Relaxed structures: Hf2Nb2In

In Hf2Nb2In, one In atom in 5 was replaced by Zn or Sn. All runs used one cell of 25 atoms, in which the atoms and the lattice relaxed.

Zn substituting for In in Hf2Nb2In (I4/mmm), 1 in 5, relaxed in r2SCAN:
{"group": "I4/m", "cell": {"a": 7.638, "c": 17.137}, "sites": [["Hf", "4e", 0, 0, 0.3927], ["Hf", "16i", 0.0996, 0.2901, 0.107], ["In", "8h", 0.0969, 0.3054, 0.5], ["Nb", "4e", 0, 0, 0.2092], ["Nb", "16i", 0.0982, 0.3022, 0.2948], ["Zn", "2a", 0, 0, 0]]}

Zn substituting for In in Hf2Nb2In (I4/mmm), 1 in 5, relaxed in PBEsol:
{"group": "I4/m", "cell": {"a": 7.556, "c": 17.032}, "sites": [["Hf", "4e", 0, 0, 0.3926], ["Hf", "16i", 0.0996, 0.2904, 0.1071], ["In", "8h", 0.097, 0.3051, 0.5], ["Nb", "4e", 0, 0, 0.2091], ["Nb", "16i", 0.0982, 0.3021, 0.2946], ["Zn", "2a", 0, 0, 0]]}

Zn substituting for In in Hf2Nb2In (I4/mmm), 1 in 5, relaxed in HSE06:
{"group": "I4/m", "cell": {"a": 7.643, "c": 17.204}, "sites": [["Hf", "4e", 0, 0, 0.3917], ["Hf", "16i", 0.0996, 0.2904, 0.1083], ["In", "8h", 0.0972, 0.3063, 0.5], ["Nb", "4e", 0, 0, 0.2104], ["Nb", "16i", 0.0981, 0.3022, 0.2944], ["Zn", "2a", 0, 0, 0]]}

Sn substituting for In in Hf2Nb2In (I4/mmm), 1 in 5, relaxed in r2SCAN:
{"group": "I4/m", "cell": {"a": 7.715, "c": 17.006}, "sites": [["Hf", "4e", 0, 0, 0.3896], ["Hf", "16i", 0.0994, 0.3006, 0.1079], ["In", "8h", 0.0966, 0.296, 0.5], ["Nb", "4e", 0, 0, 0.2048], ["Nb", "16i", 0.1002, 0.3002, 0.2941], ["Sn", "2a", 0, 0, 0]]}

Sn substituting for In in Hf2Nb2In (I4/mmm), 1 in 5, relaxed in PBEsol:
{"group": "I4/m", "cell": {"a": 7.625, "c": 16.938}, "sites": [["Hf", "4e", 0, 0, 0.3896], ["Hf", "16i", 0.0994, 0.3006, 0.1082], ["In", "8h", 0.0967, 0.2963, 0.5], ["Nb", "4e", 0, 0, 0.2052], ["Nb", "16i", 0.1002, 0.3002, 0.2939], ["Sn", "2a", 0, 0, 0]]}

Sn substituting for In in Hf2Nb2In (I4/mmm), 1 in 5, relaxed in HSE06:
{"group": "I4/m", "cell": {"a": 7.722, "c": 17.033}, "sites": [["Hf", "4e", 0, 0, 0.3882], ["Hf", "16i", 0.0993, 0.3008, 0.1089], ["In", "8h", 0.0964, 0.2952, 0.5], ["Nb", "4e", 0, 0, 0.2049], ["Nb", "16i", 0.1002, 0.3004, 0.2935], ["Sn", "2a", 0, 0, 0]]}
